Relaxed point defects in CaYPt (Pnma)

Each is one defect in a periodic cell, named by the atoms that it adds and removes. Nearby atoms may have rearranged, and its site needn't be the most stable one. Unless it was free, the lattice is the bulk crystal's, which may come from another functional.

One interstitial H atom (Ca8HPt8Y8), relaxed in r2SCAN with the lattice free:
25
Lattice="7.7408 4.5828 -0.0007 -15.4817 0 0.0013 -7.7413 -9.1655 8.8379" pbc="T T T"
Y 2.716 3.432 0.607
Y -4.997 3.432 0.653
Pt -2.125 3.432 0.927
Pt 5.586 3.432 0.999
Ca 0.174 1.127 1.47
Ca -7.567 1.153 1.471
Ca -3.705 1.113 2.913
Ca 4.036 1.168 2.913
Pt -13.725 -1.151 3.366
Pt -6.037 -1.151 3.434
Y -8.909 -1.151 3.733
Y -1.128 -1.151 3.814
Y -14.349 -3.456 5.061
Y -6.608 -3.429 5.06
H 0.9 -1.151 5.155
Pt -1.762 -3.477 5.37
Pt -9.503 -3.408 5.37
Ca -19.544 -5.734 5.873
Ca -11.782 -5.734 5.909
Ca -15.665 -5.734 7.345
Ca -7.913 -5.734 7.341
Pt -21.084 -8.028 7.858
Pt -13.343 -8.022 7.857
Y -18.208 -8.004 8.179
Y -10.467 -8.046 8.178
